Relaxed structures from a DFT study of an O vacancy near the interface of amorphous HfO2 on amorphous In3GaZn2O8

They can include metastable forms and reference structures, such as a clean host or a free molecule. Learned potentials proposed many of the starting structures, and made any amorphous part.

A periodic cell (Ga10Hf40In30O159Zn20, charge +2), relaxed in r2SCAN:
259
Lattice="11 0 0 0 11 0 0 0 26.6804" pbc="T T T"
O 6.121 8.349 0.01
O 5.222 3.276 0.055
O 4.455 5.794 0.304
In 1.774 9.338 0.299
O 4.974 10.958 0.548
Ga 0.843 4.154 0.679
O 3.451 8.206 0.654
In 9.644 1.842 0.937
O 10.53 5.595 0.903
Zn 4.666 1.762 1.049
O 0.3 8.076 1.25
O 7.042 5.375 1.401
O 7.579 9.886 1.543
Zn 6.864 7.456 1.61
In 9.589 9.344 1.845
Zn 5.709 4.065 1.912
O 1.949 5.139 1.866
O 0.494 2.874 2.015
In 4.567 9.496 1.966
In 3.661 6.487 2.057
O 10.351 0.275 2.265
O 8.707 7.438 2.283
Zn 6.904 0.393 2.424
In 1.447 1.059 2.448
O 3.278 2.098 2.429
In 8.842 5.217 2.373
Ga 0.688 6.489 2.357
O 2.317 10.143 2.421
O 6.035 2.182 2.728
O 8.974 3.103 2.699
O 5.274 7.664 2.819
Zn 2.957 3.876 3.231
O 4.619 4.951 3.299
O 2.108 7.244 3.299
O 10.544 5.795 3.639
O 5.368 10.599 3.57
Zn 4.495 1.365 3.837
Zn 7.615 2.463 3.941
O 10.402 9.129 3.936
In 10.949 3.603 4.041
In 1.539 9.02 4.021
O 7.92 0.434 4.279
O 7.884 5.527 4.286
O 0.596 1.454 4.38
In 9.931 0.152 4.54
In 9.111 7.389 4.531
In 5.727 6.44 4.633
O 1.893 3.935 4.816
O 7.149 8.007 4.96
In 6.539 9.9 5.242
O 3.419 1.143 5.359
O 7.112 2.91 5.736
O 9.785 3.686 5.706
O 3.85 6.833 5.745
Ga 8.051 4.565 5.896
O 1.901 9.09 6
In 1.529 1.335 6.279
In 2.59 5.226 6.289
O 6.234 5.323 6.329
O 9.849 7.904 6.433
O 10.683 0.055 6.508
O 4.77 9.618 6.45
Ga 3.46 8.33 6.729
Ga 4.178 0.323 6.85
Zn 5.423 3.521 6.887
Zn 0.218 9.151 7.006
O 7.497 10.412 7.035
In 7.505 1.451 7.256
O 5.418 1.54 7.383
O 8.7 5.31 7.503
O 0.968 5.592 7.473
O 3.747 4.139 7.558
In 10.54 4.042 7.724
O 2.658 0.34 7.846
Ga 9.09 7.086 7.863
O 0.83 2.338 7.965
O 9.093 2.364 8.147
Zn 6.437 5.984 8.115
O 3.001 8.037 8.508
In 10.343 0.6 8.575
O 7.48 7.607 8.634
O 6.33 3.965 8.772
O 0.505 9.75 8.858
Zn 1.371 6.695 9.039
In 6.998 9.691 8.996
O 10.332 7.058 9.228
Zn 5.324 1.272 9.441
Zn 2.063 2.06 9.438
O 7.222 1.069 9.542
In 2.605 9.921 9.491
O 4.888 10.352 9.531
In 4.339 4.422 9.599
O 5.362 6.34 9.74
O 9.045 10.04 9.654
In 8.043 3.466 9.778
O 10.072 4.292 9.825
O 3.952 2.432 9.915
O 2.673 5.648 10.204
Ga 10.482 8.804 10.259
O 10.411 1.226 10.529
O 2.264 0.513 10.748
In 3.791 7.341 10.662
O 1.226 7.91 10.725
Ga 9.81 5.964 10.791
In 6.997 7.09 11.022
O 8.007 5.29 11.15
O 6.581 9.102 11.059
In 8.486 0.567 11.178
O 1.633 3.017 11.202
O 9.135 7.7 11.319
O 3.469 9.146 11.545
In 10.594 3.06 11.646
Ga 5.101 10.12 11.55
O 8.444 2.691 11.721
Zn 0.734 0.398 11.88
In 3.556 1.949 11.969
O 4.062 4.096 12.062
In 2.045 4.855 12.094
O 10.807 9.699 12.056
O 5.43 0.894 12.151
O 10.865 5.272 12.178
O 5.267 6.832 12.431
In 1.363 8.345 12.78
Zn 8.11 4.248 12.908
O 8.025 10.69 12.964
In 9.132 8.822 13.115
O 10.801 1.534 13.17
Ga 4.995 5.166 13.198
O 2.297 6.508 13.41
O 2.609 0.997 13.57
O 5.188 9.866 13.612
O 6.425 4.177 13.731
O 1.233 3.92 13.939
O 10.685 7.573 13.913
Zn 5.824 8.041 13.931
O 7.681 7.667 13.981
Hf 6.379 0.416 14.176
Zn 3.39 10.375 14.348
O 9.278 4.632 14.389
Hf 0.081 5.659 14.383
Zn 9.809 0.743 14.711
Hf 1.203 2.059 14.697
O 2.259 8.785 14.692
O 5.247 1.956 15.027
O 4.362 5.331 14.956
O 8.101 0.4 15.361
Hf 3.143 6.978 15.361
O 0.512 10.966 15.373
Zn 8.327 6.735 15.501
O 4.91 7.997 15.646
O 10.457 2.436 15.694
Hf 5.873 3.923 15.705
O 1.546 5.86 15.93
O 5.858 10.769 16.123
O 2.511 2.422 16.208
O 7.541 2.811 16.318
O 10.047 5.99 16.253
O 3.137 10.761 16.292
Hf 9.293 3.911 16.408
O 7.028 5.448 16.353
Hf 1.392 9.758 16.646
Hf 4.383 1.247 16.797
O 7.688 7.96 17.008
Hf 5.854 8.948 17.16
Hf 7.845 0.941 17.287
O 4.747 3.43 17.304
O 2.553 7.846 17.309
O 10.848 8.312 17.366
O 0.158 4.127 17.61
O 9.543 10.697 17.635
Hf 0.671 6.445 17.681
Hf 2.038 3.337 17.898
O 8.655 4.644 18.225
O 5.992 1.291 18.266
O 9.266 2.074 18.267
Hf 7.116 6.032 18.32
Hf 9.081 8.825 18.305
O 5.347 7.389 18.385
O 4.548 9.904 18.515
O 7.28 10.052 18.485
O 1.344 10.677 18.47
O 3.411 1.919 18.652
O 2.239 5.181 18.739
O 0.935 2.14 19.119
Hf 10.531 0.562 19.22
Hf 3.63 8.15 19.289
Hf 5.288 3.009 19.384
Hf 10.085 3.672 19.425
O 6.028 4.835 19.357
O 10.723 5.873 19.521
O 8.394 7.194 19.463
O 1.512 7.713 19.723
Hf 2.569 0.666 20.049
O 10.066 9.482 19.988
Hf 5.984 10.726 20.009
O 6.88 2.417 20.456
Hf 1.584 5.774 20.63
O 4.582 1.048 20.694
O 9.874 1.937 20.711
O 3.674 6.628 20.655
O 2.794 9.69 20.701
O 8.793 4.515 20.771
O 5.207 9.069 20.898
O 0.71 0.183 20.996
O 0.548 3.988 21.039
O 4.358 3.682 21.121
Hf 9.362 6.374 21.113
Hf 0.769 9.077 21.166
O 7.417 10.705 21.382
O 2.376 1.916 21.701
Hf 7.537 3.446 21.938
O 0.175 6.983 21.895
Hf 0.393 2.139 22.046
O 8.085 7.661 22.061
Hf 4.491 5.487 22.15
O 6.506 5.193 22.35
O 2.354 5.602 22.523
Hf 4.015 9.107 22.525
Hf 4.218 2.16 22.614
Hf 8.262 9.562 22.662
O 2.054 8.558 22.805
O 10.282 9.415 22.808
O 4.256 0.025 23.074
O 8.948 5.446 23.12
O 6.268 2.336 23.248
O 8.977 2.619 23.248
O 4.946 7.333 23.223
O 4.173 4.071 23.627
O 0.667 0.677 23.72
Hf 7.311 6.632 23.72
O 0.523 3.232 23.804
Hf 1.482 6.861 23.771
O 7.287 8.688 24.269
O 8.687 10.928 24.285
Hf 9.826 4.179 24.458
O 3.331 1.874 24.571
Hf 7.615 1.724 24.662
Hf 10.591 10.269 24.677
O 3.898 9.15 24.782
O 0.039 5.91 24.863
O 6.198 0.237 24.998
O 5.881 5.815 24.992
O 2.937 6.299 25.032
Hf 4.177 0.082 25.169
Hf 1.277 1.879 25.27
O 0.65 8.489 25.255
O 8.109 3.554 25.442
O 8.483 6.409 25.523
Hf 3.922 4.357 25.588
Hf 4.627 7.396 25.569
Hf 7.353 9.925 26.107
O 10.912 0.586 26.214
O 10.647 3.177 26.208
Zn 7.072 4.941 26.234
Hf 10.178 7.157 26.209
O 2.386 0.199 26.267
O 2.212 3.55 26.254
O 9.32 9.123 26.252
O 7.99 1.023 26.642

A periodic cell (Ga10Hf40In30O159Zn20, charge +1, net moment 1 μB), relaxed in r2SCAN:
259
Lattice="11 0 0 0 11 0 0 0 26.6804" pbc="T T T"
O 5.224 3.268 0.043
O 4.443 5.787 0.298
In 1.766 9.341 0.312
O 4.963 10.949 0.53
O 3.453 8.204 0.63
Ga 0.836 4.152 0.679
In 9.646 1.838 0.946
O 10.523 5.592 0.891
Zn 4.677 1.754 1.055
O 0.29 8.068 1.236
O 7.029 5.374 1.392
O 7.575 9.892 1.528
Zn 6.851 7.465 1.606
In 9.584 9.339 1.85
Zn 5.709 4.06 1.917
O 1.942 5.146 1.86
O 0.486 2.869 2.006
In 4.524 9.515 1.986
In 3.655 6.493 2.055
O 10.345 0.27 2.266
O 8.694 7.434 2.261
O 3.28 2.105 2.427
In 8.833 5.222 2.365
Ga 0.685 6.497 2.359
O 2.33 10.141 2.398
Zn 6.909 0.376 2.456
In 1.444 1.06 2.484
O 6.037 2.181 2.721
O 8.969 3.11 2.698
O 5.267 7.675 2.808
Zn 2.949 3.882 3.228
O 4.615 4.957 3.295
O 2.105 7.261 3.293
O 10.535 5.801 3.634
O 5.361 10.604 3.581
Zn 4.497 1.38 3.84
Zn 7.616 2.463 3.942
O 10.385 9.11 3.935
In 10.932 3.613 4.044
In 1.539 9.04 4.04
O 7.906 0.44 4.301
O 7.877 5.527 4.286
O 0.562 1.485 4.394
In 9.925 0.134 4.547
In 9.105 7.391 4.534
In 5.723 6.438 4.627
O 1.885 3.945 4.814
O 7.14 8.001 4.965
In 6.535 9.895 5.253
O 3.402 1.143 5.351
O 7.11 2.916 5.74
O 9.781 3.72 5.725
O 3.86 6.827 5.758
Ga 8.044 4.574 5.905
O 1.901 9.058 6.034
In 1.514 1.347 6.281
In 2.586 5.227 6.286
O 6.229 5.324 6.334
O 9.836 7.904 6.449
O 10.684 0.051 6.525
O 4.769 9.618 6.473
Ga 3.466 8.319 6.747
Ga 4.168 0.327 6.834
Zn 5.421 3.518 6.883
Zn 0.214 9.144 7.016
O 7.506 10.4 7.046
In 7.511 1.442 7.238
O 5.418 1.533 7.379
O 8.674 5.31 7.537
O 0.971 5.595 7.486
O 3.741 4.13 7.558
In 10.538 4.049 7.73
O 2.661 0.364 7.854
Ga 9.078 7.09 7.877
O 0.819 2.341 7.98
Zn 6.432 5.987 8.114
O 9.078 2.366 8.166
O 3.016 8.033 8.539
In 10.339 0.596 8.581
O 7.471 7.612 8.661
O 6.318 3.954 8.781
O 0.515 9.746 8.877
Zn 1.368 6.694 9.046
In 6.999 9.707 9.007
O 10.324 7.059 9.237
Zn 5.317 1.272 9.423
Zn 2.067 2.059 9.437
O 7.208 1.014 9.537
In 2.611 9.937 9.484
In 4.333 4.42 9.593
O 4.861 10.352 9.56
O 5.364 6.332 9.745
O 9.055 10.032 9.672
In 8.047 3.493 9.769
O 10.082 4.3 9.835
O 3.953 2.43 9.925
O 2.677 5.646 10.212
Ga 10.488 8.803 10.269
O 10.41 1.224 10.536
In 3.793 7.351 10.643
O 1.208 7.879 10.743
O 2.267 0.515 10.76
Ga 9.819 5.972 10.802
In 7.002 7.098 11.008
O 6.572 9.107 11.07
In 8.479 0.57 11.176
O 1.635 3.018 11.21
O 8.013 5.297 11.155
O 9.136 7.703 11.336
In 10.593 3.061 11.638
O 3.453 9.135 11.573
Ga 5.087 10.12 11.557
O 8.437 2.695 11.71
Zn 0.732 0.4 11.881
In 3.557 1.95 11.973
O 4.06 4.091 12.077
In 2.048 4.857 12.097
O 10.82 9.699 12.072
O 5.428 0.892 12.171
O 10.867 5.27 12.191
O 5.277 6.83 12.434
In 1.379 8.347 12.782
Zn 8.116 4.249 12.906
O 8.031 10.697 12.97
In 9.143 8.828 13.124
O 10.801 1.54 13.172
Ga 5.002 5.167 13.197
O 2.292 6.502 13.427
O 2.612 0.998 13.579
O 5.189 9.862 13.62
O 6.432 4.177 13.733
O 1.24 3.921 13.949
O 10.694 7.576 13.923
Zn 5.829 8.039 13.929
O 7.69 7.685 14.001
Hf 6.38 0.413 14.174
Zn 3.392 10.373 14.349
O 9.281 4.635 14.391
Hf 0.09 5.662 14.386
Zn 9.809 0.742 14.708
Hf 1.205 2.06 14.695
O 2.264 8.784 14.703
O 5.252 1.957 15.031
O 4.369 5.331 14.958
O 8.103 0.402 15.365
Hf 3.147 6.974 15.365
O 0.51 10.961 15.372
Zn 8.337 6.734 15.504
O 4.915 7.994 15.647
O 10.458 2.432 15.697
Hf 5.877 3.923 15.705
O 1.554 5.854 15.939
O 5.86 10.768 16.123
O 2.514 2.422 16.207
O 7.545 2.813 16.32
O 10.054 5.99 16.256
O 3.139 10.763 16.293
Hf 9.298 3.91 16.406
O 7.031 5.45 16.351
Hf 1.395 9.756 16.643
Hf 4.387 1.246 16.797
O 7.692 7.959 17.01
Hf 5.858 8.948 17.157
Hf 7.848 0.942 17.288
O 4.747 3.43 17.303
O 2.558 7.845 17.311
O 10.851 8.313 17.365
O 0.162 4.124 17.608
O 9.546 10.697 17.633
Hf 0.677 6.447 17.686
Hf 2.043 3.338 17.896
O 8.659 4.644 18.22
O 5.995 1.292 18.264
O 9.27 2.073 18.265
Hf 7.122 6.033 18.318
Hf 9.084 8.825 18.305
O 5.353 7.39 18.384
O 4.552 9.905 18.508
O 7.284 10.052 18.481
O 1.347 10.677 18.467
O 3.415 1.918 18.649
O 2.243 5.181 18.737
O 0.939 2.139 19.113
Hf 10.536 0.562 19.217
O 6.029 4.838 19.348
Hf 3.634 8.151 19.29
Hf 5.292 3.011 19.386
Hf 10.089 3.671 19.424
O 10.726 5.871 19.516
O 8.401 7.193 19.46
O 1.514 7.712 19.718
Hf 2.572 0.668 20.049
O 10.068 9.484 19.985
Hf 5.985 10.725 20.006
O 6.886 2.426 20.452
Hf 1.587 5.773 20.631
O 4.586 1.051 20.688
O 9.88 1.934 20.705
O 3.676 6.628 20.65
O 2.797 9.691 20.695
O 8.794 4.513 20.76
O 5.208 9.069 20.89
O 0.714 0.181 20.991
O 0.55 3.988 21.032
O 4.357 3.685 21.114
Hf 9.365 6.37 21.116
Hf 0.772 9.076 21.166
O 7.422 10.704 21.371
O 2.377 1.918 21.696
Hf 7.543 3.45 21.941
O 0.179 6.982 21.888
Hf 0.393 2.136 22.049
O 8.091 7.658 22.051
Hf 4.492 5.489 22.153
O 6.507 5.192 22.342
O 2.354 5.603 22.518
Hf 4.021 9.105 22.525
Hf 4.222 2.163 22.614
Hf 8.273 9.561 22.651
O 2.06 8.556 22.797
O 10.293 9.411 22.798
O 4.254 0.028 23.062
O 8.947 5.442 23.107
O 6.271 2.334 23.235
O 8.988 2.617 23.235
O 4.958 7.33 23.205
O 4.176 4.072 23.62
O 0.662 0.682 23.708
Hf 7.309 6.635 23.718
O 0.529 3.236 23.796
Hf 1.482 6.863 23.775
O 7.296 8.69 24.248
O 8.697 10.929 24.263
Hf 9.829 4.179 24.455
O 3.339 1.88 24.564
Hf 7.623 1.717 24.654
Hf 10.595 10.266 24.677
O 3.921 9.146 24.759
O 0.038 5.907 24.853
O 6.205 0.235 24.982
O 5.878 5.815 24.984
O 2.939 6.296 25.016
Hf 4.179 0.079 25.162
O 0.649 8.48 25.243
Hf 1.276 1.875 25.267
O 8.1 3.56 25.415
O 8.483 6.405 25.506
Hf 3.921 4.348 25.587
Hf 4.627 7.395 25.575
Hf 7.354 9.926 26.102
O 2.374 0.178 26.21
O 10.908 0.585 26.202
O 10.643 3.171 26.195
O 2.206 3.549 26.247
Zn 7.064 4.933 26.23
Hf 10.175 7.157 26.204
O 9.319 9.123 26.232
O 8.002 1.025 26.616
O 6.139 8.335 26.658

A periodic cell (Ga10Hf40In30O159Zn20), relaxed in r2SCAN:
259
Lattice="11 0 0 0 11 0 0 0 26.6804" pbc="T T T"
O 4.31 5.729 0.318
In 1.708 9.238 0.304
O 5.087 0.047 0.48
O 3.458 8.245 0.73
Ga 0.803 4.096 0.777
In 9.591 1.85 0.939
O 10.491 5.433 0.971
Zn 5.166 1.924 1.109
O 0.326 7.841 1.146
Zn 6.835 7.25 1.336
O 7.005 5.242 1.388
O 8.776 7.377 1.509
O 7.364 9.748 1.474
In 9.562 9.402 1.709
O 0.606 2.57 1.902
In 4.993 9.489 1.891
In 1.926 0.937 1.958
O 1.863 5.069 2.047
In 3.639 6.482 2.112
O 0.727 10.162 2.076
O 3.592 2.169 2.394
In 8.857 5.332 2.406
Ga 0.664 6.505 2.438
Zn 7.273 0.419 2.469
O 9.285 0.38 2.458
O 6.42 2.245 2.634
O 9.179 3.212 2.718
Zn 6.113 4.171 2.75
O 5.388 7.581 2.752
O 3.266 10.441 2.842
Zn 3.016 3.783 3.285
O 2.095 7.35 3.293
O 4.541 5.015 3.477
O 5.825 10.634 3.611
O 10.329 6.245 3.701
In 1.811 9.305 3.745
Zn 4.361 0.912 3.781
Zn 7.869 2.461 4.036
In 0.001 3.204 3.961
O 7.507 5.21 4.051
O 0.703 1.173 4.265
In 10.007 10.913 4.515
In 5.756 6.534 4.649
In 9.459 7.97 4.586
O 1.833 3.852 4.798
O 8.097 0.659 4.928
O 7.376 7.967 4.891
In 6.685 9.838 5.345
O 3.525 1.258 5.441
O 9.77 3.673 5.553
O 3.829 6.865 5.681
O 7.073 3.048 5.751
Ga 8.042 4.673 5.803
O 1.917 9.262 5.79
In 1.575 1.2 6.23
In 2.61 5.2 6.205
O 6.316 5.514 6.377
O 4.793 9.634 6.373
O 10.73 0.038 6.548
O 9.994 8.015 6.585
Ga 3.405 8.401 6.581
Ga 4.28 0.358 6.874
Zn 5.52 3.548 6.893
In 7.658 1.377 6.952
Zn 0.429 9.2 7.066
O 7.516 10.301 7.195
O 5.585 1.509 7.411
O 8.841 5.339 7.366
O 3.832 4.184 7.493
O 1.022 5.514 7.454
In 10.557 3.982 7.616
O 2.756 0.3 7.882
O 0.878 2.289 7.911
Ga 9.166 7.068 7.885
O 9.1 2.316 8.065
Zn 6.39 6.059 8.179
O 2.847 8.079 8.306
In 10.347 0.586 8.57
O 7.563 7.551 8.733
O 6.346 4.071 8.802
O 0.551 9.783 8.928
Zn 1.457 6.694 8.97
In 7.054 9.666 9.101
O 10.417 7.022 9.26
Zn 5.425 1.296 9.413
Zn 2.143 1.968 9.359
In 4.326 4.456 9.549
In 2.685 9.826 9.526
O 4.989 10.362 9.596
O 7.302 1.169 9.687
In 8.029 3.334 9.739
O 9.081 10.023 9.729
O 10.039 4.243 9.77
O 5.279 6.43 9.813
O 4.007 2.439 9.89
O 2.656 5.626 10.219
Ga 10.53 8.783 10.265
O 10.443 1.208 10.521
O 2.329 0.475 10.742
O 1.333 7.959 10.736
Ga 9.802 5.904 10.756
In 7.01 7.055 11.006
In 3.74 7.202 11.068
O 1.655 2.969 11.184
O 8.007 5.254 11.159
O 6.669 9.09 11.177
In 8.546 0.553 11.252
O 9.176 7.654 11.325
In 10.607 3.039 11.585
O 3.55 9.159 11.583
Ga 5.166 10.121 11.573
Zn 0.776 0.385 11.847
O 8.493 2.685 11.758
In 3.571 1.923 11.937
O 4.055 4.074 12.094
In 2.03 4.795 12.106
O 10.815 9.691 12.079
O 5.447 0.889 12.229
O 10.864 5.235 12.166
O 5.373 6.774 12.526
In 1.341 8.339 12.798
Zn 8.049 4.211 12.892
O 10.814 1.508 13.149
In 9.128 8.789 13.095
O 8.085 10.701 13.054
O 2.574 6.583 13.209
Ga 4.979 5.115 13.257
O 2.608 0.994 13.569
O 5.208 9.854 13.672
O 6.398 4.113 13.794
O 10.701 7.504 13.881
O 1.222 3.926 13.954
Zn 5.86 8.042 13.986
O 7.713 7.686 14.053
Hf 6.357 0.428 14.22
Zn 3.378 10.367 14.338
O 9.199 4.587 14.405
Hf 10.972 5.588 14.375
Zn 9.767 0.715 14.669
Hf 1.174 2.03 14.686
O 2.237 8.774 14.681
O 4.31 5.302 14.997
O 5.194 1.939 15.086
Hf 3.13 6.989 15.35
O 8.067 0.457 15.403
O 0.469 10.94 15.378
Zn 8.279 6.722 15.566
O 10.425 2.426 15.666
O 4.888 7.982 15.675
Hf 5.809 3.909 15.765
O 1.481 5.911 15.841
O 2.451 2.386 16.225
O 5.841 10.772 16.177
O 9.991 5.961 16.251
O 3.104 10.729 16.29
O 7.471 2.82 16.379
Hf 9.249 3.868 16.425
O 6.929 5.471 16.379
Hf 1.355 9.745 16.67
Hf 4.327 1.22 16.842
O 7.632 7.963 17.041
Hf 5.801 8.949 17.204
Hf 7.776 0.936 17.325
O 4.643 3.421 17.341
O 2.492 7.837 17.293
O 10.789 8.303 17.374
O 0.126 4.124 17.592
Hf 0.634 6.431 17.656
O 9.468 10.701 17.662
Hf 2.009 3.33 17.908
O 9.231 2.098 18.243
O 8.614 4.666 18.208
O 5.925 1.288 18.312
Hf 7.063 6.034 18.346
Hf 9.03 8.825 18.333
O 5.294 7.404 18.433
O 4.479 9.916 18.53
O 7.213 10.043 18.527
O 1.278 10.685 18.474
O 3.347 1.894 18.674
O 2.173 5.194 18.723
O 0.883 2.153 19.124
Hf 10.473 0.581 19.228
O 5.965 4.83 19.346
Hf 5.219 3.013 19.435
Hf 10.035 3.697 19.43
Hf 3.585 8.165 19.365
O 10.667 5.89 19.502
O 8.328 7.208 19.487
O 1.472 7.737 19.746
O 9.999 9.499 19.999
Hf 5.89 10.722 20.041
Hf 2.484 0.69 20.091
O 6.817 2.449 20.484
Hf 1.51 5.795 20.64
O 4.501 1.058 20.73
O 9.807 1.958 20.698
O 8.697 4.527 20.723
O 3.608 6.596 20.655
O 2.703 9.723 20.739
O 5.074 9.065 20.925
O 0.618 0.201 21.012
O 0.462 4.01 21.046
O 4.267 3.706 21.134
Hf 9.279 6.37 21.139
Hf 0.687 9.09 21.196
O 7.321 10.684 21.393
O 2.273 1.946 21.716
O 0.085 6.999 21.885
Hf 7.468 3.5 21.973
Hf 0.287 2.159 22.084
O 8.013 7.635 22.092
Hf 4.379 5.51 22.212
O 6.393 5.221 22.381
O 2.239 5.653 22.537
Hf 4.12 2.17 22.649
Hf 3.89 9.156 22.598
Hf 8.187 9.545 22.673
O 1.946 8.581 22.834
O 10.208 9.41 22.806
O 4.148 0.062 23.119
O 8.848 5.393 23.075
O 6.165 2.379 23.223
O 8.893 2.627 23.242
O 4.779 7.377 23.276
O 4.01 4.071 23.622
O 0.582 0.693 23.74
O 0.419 3.261 23.825
Hf 7.237 6.607 23.8
Hf 1.327 6.881 23.826
O 8.61 10.941 24.242
O 7.238 8.671 24.271
Hf 9.705 4.224 24.525
Hf 7.509 1.723 24.641
O 3.177 1.864 24.581
Hf 10.496 10.261 24.694
O 6.114 0.207 24.875
O 10.922 5.908 24.923
O 3.751 9.22 24.863
O 5.749 5.811 25.01
O 2.779 6.321 25.048
Hf 4.11 0.146 25.269
Hf 1.145 1.92 25.282
O 0.56 8.508 25.258
O 8.021 3.533 25.44
O 8.392 6.297 25.472
Hf 3.837 4.298 25.597
Hf 4.46 7.382 25.584
Hf 7.238 9.95 26.077
O 10.835 0.569 26.231
O 10.572 3.158 26.215
O 9.254 9.184 26.207
O 5.28 3.107 26.29
O 2.14 3.531 26.31
Zn 6.701 4.625 26.303
Hf 9.998 7.12 26.344
O 2.361 0.282 26.527
O 7.918 1.002 26.592
O 6.003 8.322 26.59
